Relaxed structures: bilayer Nb3WSe8

The layers stand free in vacuum.

The bilayer (6 Nb, 16 Se and 2 W atoms), relaxed in r2SCAN+rVV10:
24
Lattice="3.4214 0 0 0 11.877 0 0 0 25.92" pbc="T T F"
Se 1.711 2.941 8.064
Se 0 5.989 8.103
Se 1.711 8.965 8.05
Se 0 11.821 8.127
Nb 1.711 4.9 9.742
Nb 0 8.039 9.742
Nb 0 1.96 9.757
W 1.711 10.841 9.76
Se 1.711 2.951 11.433
Se 0 5.986 11.375
Se 1.711 8.947 11.435
Se 0 11.825 11.386
Se 1.711 5.006 14.526
Se 0 7.995 14.519
Se 1.711 10.83 14.505
Se 0 1.974 14.555
Nb 1.711 0.855 16.186
Nb 0 3.996 16.182
Nb 1.711 7.031 16.183
W 0 9.93 16.181
Se 0 1.977 17.826
Se 1.711 5.007 17.85
Se 0 7.997 17.856
Se 1.711 10.823 17.87

One layer alone (3 Nb, 8 Se and 1 W atoms), relaxed in r2SCAN+rVV10:
12
Lattice="3.4214 0 0 0 11.877 0 0 0 25.92" pbc="T T F"
Se 1.711 5.007 14.524
Se 0 7.998 14.519
Se 1.711 10.825 14.503
Se 0 1.975 14.552
Nb 1.711 0.854 16.187
Nb 0 3.995 16.186
Nb 1.711 7.032 16.186
W 0 9.931 16.187
Se 0 1.976 17.821
Se 1.711 5.007 17.847
Se 0 7.997 17.854
Se 1.711 10.824 17.871
